Relaxed structures from a DFT study of a Ge vacancy near the interface of pseudomorphic Si0.5Ge0.5 on Si(001)

They can include metastable forms and reference structures, such as a clean host or a free molecule. Learned potentials proposed many of the starting structures, and made any amorphous part.

A periodic cell (Ge59Si180, charge -1, net moment 1 μB), relaxed in r2SCAN:
239
Lattice="12.174 0 0 0 12.174 0 0 0 33.1968" pbc="T T T"
Ge 7.908 0.598 0.704
Si 11.588 1.819 0.688
Si 3.043 3.025 0.743
Si 6.673 4.267 0.684
Ge 10.344 5.472 0.68
Ge 1.831 6.672 0.728
Si 5.463 7.966 0.7
Ge 9.116 9.163 0.713
Ge 0.626 10.313 0.713
Si 4.266 11.575 0.737
Ge 0.024 0.022 2.125
Si 3.652 1.21 2.124
Ge 7.25 2.455 2.121
Ge 10.994 3.629 2.113
Si 2.412 4.819 2.125
Ge 6.073 6.111 2.065
Ge 9.785 7.318 2.141
Si 1.226 8.499 2.136
Si 4.891 9.765 2.107
Si 8.48 10.963 2.137
Si 1.863 0.617 3.528
Si 5.444 1.795 3.53
Ge 9.125 3.043 3.535
Si 0.624 4.26 3.534
Ge 4.228 5.479 3.511
Ge 7.897 6.731 3.537
Si 11.634 7.882 3.53
Ge 3.055 9.152 3.521
Si 6.681 10.366 3.52
Ge 10.317 11.557 3.52
Si 6.08 0 4.911
Si 0.021 6.067 4.902
Si 3.647 7.309 4.913
Si 7.285 8.565 4.904
Ge 10.99 9.702 4.92
Si 2.466 11.007 4.918
Ge 9.723 1.211 5.002
Ge 1.222 2.43 4.957
Ge 4.861 3.623 4.954
Ge 8.495 4.876 4.976
Si 7.849 0.615 6.339
Ge 1.843 6.662 6.323
Ge 5.475 7.908 6.298
Ge 9.116 9.091 6.333
Ge 0.643 10.421 6.345
Si 4.268 11.598 6.291
Si 11.572 1.818 6.386
Si 3.038 3.058 6.376
Si 6.684 4.225 6.364
Ge 10.39 5.482 6.361
Si 7.263 2.417 7.722
Si 10.988 3.63 7.736
Ge 1.203 8.526 7.746
Ge 4.855 9.778 7.713
Ge 8.542 10.984 7.738
Si 0.003 0.04 7.796
Ge 3.658 1.217 7.755
Si 2.466 4.853 7.759
Ge 6.087 6.061 7.764
Si 9.717 7.286 7.771
Ge 9.122 3.022 9.087
Si 7.922 6.7 9.145
Si 1.818 0.622 9.168
Si 5.491 1.862 9.154
Ge 0.629 4.242 9.163
Si 4.253 5.447 9.16
Ge 11.524 7.916 9.189
Ge 3.038 9.146 9.184
Ge 6.696 10.366 9.175
Si 10.372 11.549 9.152
Si 4.849 3.642 10.538
Ge 8.521 4.874 10.536
Si 2.405 10.991 10.534
Ge 6.097 0.063 10.597
Ge 9.723 1.186 10.554
Si 1.263 2.419 10.577
Si 0.036 6.088 10.56
Ge 3.659 7.26 10.595
Ge 7.315 8.498 10.599
Si 10.922 9.764 10.573
Si 3.068 3.049 11.948
Si 7.928 0.624 12.028
Ge 11.59 1.798 11.963
Ge 6.676 4.216 11.976
Ge 10.388 5.491 11.953
Si 1.815 6.631 11.975
Si 5.483 7.878 11.996
Si 9.137 9.191 11.987
Ge 0.598 10.383 11.95
Ge 4.196 11.61 11.966
Ge 1.222 8.488 13.341
Si 0.068 0.022 13.403
Si 3.579 1.252 13.364
Si 7.331 2.421 13.416
Ge 11.004 3.657 13.413
Si 2.384 4.816 13.361
Ge 6.032 6.057 13.438
Ge 9.699 7.331 13.379
Ge 4.882 9.738 13.352
Si 8.591 11.003 13.385
Ge 5.426 1.842 14.773
Si 9.145 3.05 14.784
Si 0.737 3.956 14.817
Si 4.147 5.437 14.797
Si 7.898 6.648 14.795
Ge 11.573 7.877 14.815
Ge 3.035 9.157 14.808
Ge 6.745 10.397 14.772
Si 10.434 11.576 14.757
Ge 1.702 1.043 14.858
Ge 0.032 5.897 16.134
Ge 2.42 11.141 16.127
Si 6.152 0.051 16.192
Ge 10.01 1.299 16.188
Si 4.579 3.587 16.199
Si 8.444 4.819 16.167
Si 3.611 7.272 16.182
Ge 7.316 8.496 16.184
Si 10.99 9.769 16.176
Si 8.032 0.653 17.53
Si 6.539 4.214 17.502
Si 10.302 5.419 17.538
Si 5.435 7.891 17.544
Si 9.176 9.144 17.548
Si 0.63 10.392 17.549
Si 4.305 11.606 17.55
Si 12.037 1.995 17.573
Si 2.598 2.899 17.555
Si 1.806 6.663 17.566
Si 0.049 0.047 18.915
Si 3.611 1.23 18.911
Si 7.295 2.442 18.88
Si 10.994 3.641 18.921
Si 2.39 4.828 18.922
Si 6.059 6.062 18.892
Si 9.753 7.287 18.883
Si 1.212 8.528 18.887
Si 4.863 9.744 18.889
Si 8.545 10.973 18.896
Si 5.467 1.835 20.248
Si 9.131 3.039 20.248
Si 7.91 6.687 20.236
Si 6.7 10.349 20.245
Si 1.848 0.575 20.323
Si 0.586 4.3 20.326
Si 4.244 5.448 20.261
Si 11.567 7.915 20.261
Si 3.039 9.128 20.259
Si 10.365 11.599 20.254
Si 9.728 1.224 21.628
Si 1.215 2.436 21.638
Si 4.875 3.647 21.634
Si 8.53 4.873 21.611
Si 3.645 7.294 21.613
Si 7.306 8.517 21.606
Si 10.96 9.752 21.61
Si 6.076 12.172 21.608
Si 12.168 6.119 21.668
Si 2.442 10.927 21.664
Si 7.9 0.606 22.981
Si 11.558 1.83 22.993
Si 3.044 3.042 22.995
Si 6.706 4.263 22.984
Si 10.336 5.489 23
Si 1.833 6.708 23.006
Si 5.478 7.907 22.972
Si 9.131 9.134 22.973
Si 0.6 10.339 23.001
Si 4.271 11.556 22.999
Si 7.305 2.434 24.347
Si 6.089 6.088 24.345
Si 8.516 10.954 24.343
Si 12.166 0.001 24.353
Si 3.654 1.215 24.352
Si 10.952 3.657 24.355
Si 2.438 4.871 24.355
Si 9.731 7.314 24.355
Si 1.215 8.524 24.369
Si 4.878 9.729 24.351
Si 1.823 0.611 25.71
Si 5.479 1.827 25.711
Si 9.129 3.041 25.715
Si 0.607 4.266 25.714
Si 4.265 5.479 25.712
Si 7.909 6.699 25.716
Si 11.559 7.913 25.722
Si 3.047 9.135 25.715
Si 6.698 10.34 25.714
Si 10.34 11.564 25.713
Si 9.737 1.216 27.079
Si 1.218 2.439 27.073
Si 4.873 3.652 27.076
Si 8.519 4.868 27.076
Si 12.17 6.088 27.083
Si 3.65 7.304 27.073
Si 7.303 8.52 27.082
Si 10.951 9.742 27.081
Si 2.437 10.962 27.073
Si 6.087 12.172 27.07
Si 7.907 0.607 28.438
Si 11.568 1.827 28.437
Si 3.045 3.048 28.436
Si 6.696 4.257 28.442
Si 10.344 5.475 28.442
Si 1.826 6.701 28.44
Si 5.473 7.908 28.436
Si 9.126 9.131 28.445
Si 0.611 10.354 28.433
Si 4.26 11.569 28.435
Si 0.011 0.004 29.8
Si 3.651 1.22 29.798
Si 7.299 2.428 29.807
Si 10.959 3.649 29.803
Si 2.439 4.875 29.8
Si 6.08 6.082 29.801
Si 9.73 7.301 29.803
Si 1.218 8.532 29.798
Si 4.867 9.737 29.79
Si 8.518 10.961 29.805
Si 1.837 0.607 31.173
Si 5.465 1.829 31.171
Si 9.131 3.036 31.162
Si 0.619 4.255 31.16
Si 4.259 5.48 31.175
Si 7.899 6.696 31.164
Si 11.561 7.918 31.151
Si 3.048 9.135 31.162
Si 6.683 10.35 31.157
Si 10.355 11.573 31.154
Si 9.766 1.221 32.526
Si 1.236 2.435 32.539
Si 4.846 3.649 32.545
Si 8.486 4.854 32.512
Si 0.006 6.091 32.494
Si 3.667 7.319 32.528
Si 7.278 8.524 32.52
Si 10.956 9.747 32.505
Si 2.471 10.959 32.535
Si 6.056 12.166 32.522

A periodic cell (Ge59Si180), relaxed in r2SCAN:
239
Lattice="12.174 0 0 0 12.174 0 0 0 33.1968" pbc="T T T"
Ge 7.905 0.605 0.694
Si 11.586 1.827 0.681
Si 3.041 3.033 0.736
Si 6.67 4.275 0.677
Ge 10.339 5.479 0.674
Ge 1.828 6.68 0.722
Si 5.46 7.973 0.692
Ge 9.113 9.17 0.705
Ge 0.623 10.32 0.705
Si 4.263 11.582 0.729
Ge 0.023 0.03 2.115
Si 3.652 1.219 2.115
Ge 7.248 2.462 2.112
Ge 10.993 3.637 2.106
Si 2.41 4.828 2.118
Ge 6.071 6.119 2.058
Ge 9.78 7.325 2.133
Si 1.223 8.507 2.129
Si 4.888 9.772 2.096
Si 8.478 10.971 2.125
Si 1.863 0.626 3.515
Si 5.444 1.802 3.521
Ge 9.123 3.051 3.525
Si 0.622 4.269 3.526
Ge 4.226 5.488 3.504
Ge 7.894 6.741 3.53
Si 11.628 7.89 3.52
Ge 3.055 9.158 3.51
Si 6.678 10.373 3.506
Ge 10.314 11.567 3.507
Si 6.082 0.005 4.898
Ge 1.222 2.437 4.944
Ge 4.859 3.631 4.942
Si 0.02 6.079 4.892
Si 3.648 7.319 4.906
Si 7.279 8.579 4.895
Ge 10.983 9.712 4.905
Si 2.469 11.015 4.902
Ge 9.719 1.22 4.991
Ge 8.495 4.884 4.964
Si 7.847 0.623 6.33
Ge 10.388 5.496 6.348
Ge 1.843 6.673 6.311
Ge 5.474 7.92 6.296
Ge 9.107 9.114 6.322
Ge 0.642 10.431 6.317
Si 4.273 11.599 6.275
Si 11.571 1.827 6.37
Si 3.037 3.062 6.363
Si 6.684 4.231 6.351
Ge 3.666 1.214 7.734
Si 7.253 2.423 7.711
Si 10.988 3.641 7.717
Si 2.464 4.859 7.74
Si 9.711 7.307 7.75
Ge 1.209 8.548 7.723
Ge 4.857 9.789 7.716
Ge 8.542 11.004 7.742
Si 0.003 0.041 7.77
Ge 6.095 6.066 7.75
Si 1.827 0.6 9.13
Si 5.481 1.87 9.149
Ge 9.12 3.031 9.065
Ge 0.627 4.252 9.146
Si 4.254 5.453 9.138
Si 7.929 6.71 9.134
Si 10.384 11.569 9.147
Ge 11.521 7.955 9.15
Ge 3.032 9.16 9.183
Ge 6.696 10.383 9.183
Ge 9.74 1.216 10.544
Si 1.278 2.393 10.516
Si 4.837 3.657 10.527
Ge 8.52 4.872 10.518
Si 0.013 6.125 10.504
Si 2.402 11.002 10.548
Ge 6.103 0.089 10.607
Ge 3.657 7.259 10.571
Ge 7.313 8.498 10.591
Si 10.919 9.78 10.568
Ge 11.629 1.845 11.945
Si 3.024 3.082 11.923
Ge 10.41 5.471 11.927
Si 1.79 6.632 11.931
Si 7.962 0.639 12.02
Ge 6.669 4.229 11.957
Si 5.464 7.887 11.979
Si 9.141 9.171 11.979
Ge 0.588 10.384 11.969
Ge 4.193 11.642 11.982
Si 2.092 4.755 13.304
Ge 1.187 8.453 13.339
Ge 4.863 9.746 13.343
Si 0.012 0.043 13.396
Si 3.653 1.343 13.362
Si 7.471 2.483 13.38
Ge 11.413 3.797 13.4
Ge 5.935 6.045 13.414
Ge 9.682 7.286 13.365
Si 8.581 10.982 13.36
Si 9.358 3.121 14.733
Si 3.975 5.421 14.748
Ge 1.757 0.93 14.79
Ge 5.545 1.9 14.758
Si 7.851 6.623 14.774
Ge 11.601 7.67 14.833
Ge 3.004 9.16 14.787
Ge 6.733 10.389 14.759
Si 10.409 11.498 14.753
Ge 9.788 1.21 16.137
Si 8.552 4.84 16.144
Si 6.091 0.038 16.168
Si 1.077 2.865 16.241
Si 4.809 3.711 16.154
Ge 0.144 5.612 16.227
Si 3.587 7.277 16.171
Ge 7.305 8.482 16.167
Si 10.99 9.649 16.158
Ge 2.388 11.108 16.172
Si 7.91 0.625 17.528
Si 6.681 4.276 17.491
Si 5.429 7.888 17.526
Si 9.16 9.123 17.541
Si 0.577 10.361 17.547
Si 4.277 11.608 17.544
Si 11.581 1.879 17.579
Si 3.019 3.096 17.563
Si 10.333 5.429 17.578
Si 1.828 6.665 17.594
Si 12.17 0.017 18.91
Si 3.632 1.241 18.904
Si 7.281 2.452 18.881
Si 6.094 6.088 18.894
Si 9.761 7.301 18.903
Si 1.202 8.528 18.901
Si 4.852 9.741 18.877
Si 8.524 10.963 18.882
Si 10.902 3.639 18.976
Si 2.474 4.89 18.979
Si 6.689 10.346 20.238
Si 1.821 0.611 20.272
Si 5.465 1.844 20.259
Si 9.078 3.038 20.303
Si 0.6 4.267 20.282
Si 4.3 5.487 20.309
Si 7.919 6.702 20.255
Si 11.566 7.919 20.277
Si 3.037 9.136 20.257
Si 10.333 11.584 20.262
Si 6.077 0 21.607
Si 9.713 1.214 21.645
Si 1.208 2.438 21.636
Si 8.504 4.883 21.642
Si 0 6.094 21.642
Si 3.66 7.322 21.635
Si 7.302 8.53 21.616
Si 10.948 9.753 21.623
Si 2.43 10.958 21.628
Si 4.881 3.653 21.654
Si 7.891 0.601 22.996
Si 11.551 1.83 22.991
Si 3.038 3.047 22.994
Si 6.695 4.269 23.016
Si 10.341 5.486 22.994
Si 1.83 6.705 22.993
Si 5.483 7.928 22.993
Si 9.123 9.139 22.986
Si 0.6 10.355 22.988
Si 4.259 11.569 22.983
Si 3.649 1.22 24.349
Si 12.165 0.006 24.352
Si 7.303 2.434 24.36
Si 10.95 3.658 24.354
Si 2.432 4.876 24.353
Si 6.08 6.099 24.361
Si 9.732 7.313 24.352
Si 1.211 8.53 24.351
Si 4.869 9.75 24.353
Si 8.51 10.956 24.357
Si 1.821 0.617 25.709
Si 5.473 1.83 25.714
Si 9.129 3.043 25.719
Si 0.603 4.271 25.712
Si 4.254 5.485 25.718
Si 7.91 6.702 25.718
Si 11.559 7.921 25.714
Si 3.039 9.14 25.709
Si 6.689 10.35 25.721
Si 10.339 11.57 25.714
Si 6.081 0.005 27.076
Si 9.737 1.22 27.082
Si 1.215 2.445 27.072
Si 4.867 3.656 27.075
Si 8.517 4.871 27.077
Si 12.167 6.096 27.077
Si 3.642 7.312 27.072
Si 7.298 8.524 27.08
Si 10.949 9.746 27.078
Si 2.43 10.966 27.069
Si 7.905 0.614 28.438
Si 11.567 1.833 28.437
Si 3.04 3.053 28.435
Si 6.692 4.261 28.439
Si 10.343 5.482 28.438
Si 1.82 6.707 28.438
Si 5.468 7.912 28.432
Si 9.122 9.138 28.441
Si 0.607 10.359 28.431
Si 4.254 11.572 28.433
Si 0.009 0.01 29.798
Si 3.646 1.225 29.795
Si 7.296 2.435 29.805
Si 10.957 3.657 29.8
Si 2.435 4.881 29.797
Si 6.075 6.087 29.796
Si 9.727 7.308 29.798
Si 1.213 8.538 29.796
Si 4.863 9.741 29.786
Si 8.515 10.967 29.802
Si 11.557 7.925 31.147
Si 10.352 11.58 31.149
Si 1.833 0.614 31.17
Si 5.462 1.835 31.166
Si 9.128 3.044 31.157
Si 0.616 4.262 31.157
Si 4.255 5.486 31.17
Si 7.895 6.701 31.158
Si 3.044 9.14 31.157
Si 6.68 10.355 31.151
Si 9.764 1.228 32.52
Si 1.234 2.443 32.534
Si 4.843 3.655 32.539
Si 8.483 4.861 32.506
Si 0.002 6.098 32.489
Si 3.664 7.325 32.523
Si 7.275 8.53 32.513
Si 10.953 9.753 32.499
Si 2.468 10.965 32.529
Si 6.053 12.172 32.514

A periodic cell (Ge59Si180, charge +1, net moment 1 μB), relaxed in r2SCAN:
239
Lattice="12.174 0 0 0 12.174 0 0 0 33.1968" pbc="T T T"
Ge 7.907 0.605 0.692
Si 11.589 1.828 0.679
Si 3.044 3.034 0.736
Si 6.673 4.275 0.676
Ge 10.343 5.478 0.671
Ge 1.831 6.68 0.72
Si 5.462 7.973 0.69
Ge 9.114 9.17 0.702
Ge 0.625 10.32 0.703
Si 4.265 11.582 0.727
Ge 0.024 0.031 2.114
Si 3.653 1.219 2.115
Ge 7.249 2.462 2.112
Ge 10.996 3.638 2.105
Si 2.413 4.83 2.117
Ge 6.073 6.12 2.057
Ge 9.781 7.326 2.131
Si 1.224 8.508 2.127
Si 4.889 9.772 2.096
Si 8.478 10.971 2.125
Si 1.864 0.623 3.514
Si 5.446 1.8 3.521
Ge 9.127 3.05 3.522
Si 0.627 4.268 3.525
Ge 4.231 5.487 3.503
Ge 7.898 6.74 3.53
Si 11.631 7.888 3.519
Ge 3.057 9.157 3.51
Si 6.68 10.372 3.506
Ge 10.315 11.567 3.504
Si 6.082 0.004 4.901
Ge 1.224 2.435 4.944
Ge 4.862 3.63 4.944
Si 0.022 6.078 4.893
Si 3.649 7.318 4.906
Si 7.28 8.578 4.898
Ge 10.983 9.712 4.904
Si 2.468 11.013 4.904
Ge 9.721 1.219 4.992
Ge 8.497 4.883 4.965
Si 7.85 0.622 6.331
Ge 10.391 5.493 6.349
Ge 1.847 6.671 6.314
Ge 5.477 7.917 6.298
Ge 9.111 9.111 6.324
Ge 0.642 10.428 6.32
Si 4.273 11.597 6.278
Si 11.574 1.824 6.37
Si 3.04 3.059 6.364
Si 6.687 4.229 6.353
Ge 3.666 1.214 7.739
Si 7.256 2.422 7.716
Si 10.992 3.638 7.721
Si 2.466 4.857 7.743
Ge 1.207 8.544 7.728
Ge 4.855 9.786 7.718
Ge 8.542 11.003 7.746
Si 0.003 0.039 7.775
Ge 6.096 6.064 7.754
Si 9.712 7.303 7.753
Si 1.827 0.599 9.136
Ge 9.126 3.027 9.069
Ge 0.63 4.249 9.15
Si 4.255 5.45 9.143
Si 7.931 6.707 9.139
Si 5.484 1.867 9.151
Ge 11.522 7.948 9.158
Ge 3.031 9.158 9.187
Ge 6.696 10.38 9.184
Si 10.387 11.566 9.152
Si 1.278 2.395 10.526
Si 4.84 3.656 10.531
Ge 8.522 4.867 10.524
Si 0.016 6.117 10.514
Ge 6.1 0.084 10.608
Ge 9.739 1.214 10.552
Ge 3.658 7.257 10.575
Ge 7.312 8.496 10.593
Si 10.916 9.775 10.573
Si 2.401 11 10.552
Si 3.029 3.076 11.93
Ge 10.411 5.47 11.94
Si 1.791 6.633 11.94
Si 7.959 0.633 12.021
Ge 11.631 1.84 11.954
Ge 6.671 4.227 11.961
Si 5.466 7.887 11.982
Si 9.138 9.17 11.983
Ge 0.588 10.38 11.971
Ge 4.194 11.638 11.984
Si 2.134 4.766 13.312
Ge 1.186 8.455 13.345
Ge 4.864 9.744 13.346
Si 0.008 0.035 13.4
Si 3.652 1.335 13.366
Si 7.459 2.475 13.38
Ge 11.381 3.784 13.421
Ge 5.946 6.047 13.414
Ge 9.68 7.287 13.368
Si 8.576 10.98 13.363
Si 9.336 3.111 14.737
Ge 1.758 0.918 14.79
Ge 5.54 1.894 14.76
Si 3.996 5.427 14.754
Si 7.855 6.624 14.779
Ge 11.597 7.678 14.834
Ge 3.007 9.159 14.79
Ge 6.732 10.387 14.763
Si 10.404 11.497 14.755
Ge 9.779 1.206 16.138
Si 8.545 4.838 16.145
Si 6.088 0.036 16.169
Si 1.074 2.858 16.227
Si 4.812 3.709 16.154
Ge 0.139 5.612 16.212
Si 3.592 7.28 16.171
Ge 7.304 8.482 16.169
Si 10.984 9.652 16.16
Ge 2.387 11.103 16.174
Si 7.906 0.622 17.53
Si 6.679 4.275 17.495
Si 5.43 7.89 17.529
Si 9.158 9.123 17.542
Si 0.575 10.361 17.545
Si 4.276 11.606 17.544
Si 11.576 1.881 17.572
Si 3.017 3.098 17.554
Si 10.331 5.427 17.571
Si 1.828 6.666 17.584
Si 12.168 0.02 18.905
Si 3.627 1.243 18.898
Si 7.28 2.451 18.881
Si 6.091 6.088 18.894
Si 9.76 7.301 18.899
Si 1.197 8.527 18.897
Si 4.85 9.741 18.878
Si 8.52 10.963 18.883
Si 10.902 3.641 18.971
Si 2.467 4.89 18.972
Si 6.688 10.347 20.239
Si 1.819 0.614 20.269
Si 5.462 1.846 20.256
Si 9.077 3.039 20.3
Si 0.598 4.268 20.28
Si 4.295 5.488 20.304
Si 7.919 6.702 20.252
Si 11.565 7.919 20.275
Si 3.035 9.135 20.253
Si 10.332 11.586 20.259
Si 6.074 0.003 21.605
Si 9.712 1.216 21.643
Si 1.206 2.439 21.634
Si 8.503 4.885 21.639
Si 12.172 6.096 21.64
Si 3.656 7.323 21.633
Si 7.301 8.531 21.614
Si 10.947 9.755 21.62
Si 2.426 10.959 21.624
Si 4.876 3.655 21.65
Si 7.89 0.604 22.993
Si 11.55 1.832 22.99
Si 3.036 3.049 22.992
Si 6.693 4.271 23.012
Si 10.34 5.488 22.992
Si 1.828 6.707 22.992
Si 5.482 7.928 22.99
Si 9.123 9.142 22.983
Si 0.599 10.357 22.986
Si 4.256 11.57 22.98
Si 3.647 1.222 24.347
Si 9.731 7.316 24.35
Si 1.21 8.533 24.35
Si 4.867 9.752 24.35
Si 12.163 0.008 24.351
Si 7.301 2.437 24.358
Si 10.948 3.661 24.353
Si 2.431 4.879 24.352
Si 6.078 6.101 24.359
Si 8.508 10.959 24.354
Si 1.82 0.618 25.708
Si 5.472 1.832 25.712
Si 9.128 3.046 25.717
Si 0.603 4.273 25.711
Si 4.254 5.487 25.716
Si 7.909 6.705 25.716
Si 11.558 7.924 25.712
Si 3.038 9.142 25.707
Si 6.688 10.352 25.718
Si 10.338 11.572 25.713
Si 6.08 0.008 27.074
Si 9.736 1.224 27.08
Si 1.214 2.448 27.07
Si 4.866 3.659 27.073
Si 8.517 4.875 27.075
Si 12.167 6.099 27.075
Si 3.642 7.315 27.071
Si 7.297 8.527 27.078
Si 10.948 9.749 27.076
Si 2.43 10.968 27.068
Si 7.905 0.616 28.436
Si 11.568 1.835 28.435
Si 3.041 3.055 28.434
Si 6.692 4.263 28.437
Si 10.343 5.485 28.436
Si 1.82 6.709 28.436
Si 5.469 7.914 28.431
Si 9.122 9.14 28.439
Si 0.607 10.361 28.43
Si 4.254 11.574 28.432
Si 0.009 0.013 29.797
Si 3.647 1.228 29.794
Si 7.296 2.438 29.803
Si 10.958 3.659 29.798
Si 2.435 4.883 29.795
Si 6.075 6.09 29.794
Si 9.727 7.31 29.796
Si 1.213 8.54 29.794
Si 4.863 9.743 29.785
Si 8.515 10.97 29.8
Si 11.558 7.926 31.145
Si 10.354 11.581 31.148
Si 1.835 0.615 31.169
Si 5.463 1.837 31.165
Si 9.13 3.045 31.155
Si 0.618 4.263 31.155
Si 4.257 5.487 31.168
Si 7.896 6.703 31.156
Si 3.045 9.142 31.155
Si 6.681 10.357 31.15
Si 6.054 0 32.513
Si 9.765 1.23 32.519
Si 1.236 2.445 32.533
Si 4.844 3.658 32.538
Si 8.484 4.863 32.504
Si 0.004 6.1 32.487
Si 3.664 7.327 32.521
Si 7.275 8.531 32.511
Si 10.953 9.755 32.497
Si 2.47 10.967 32.528
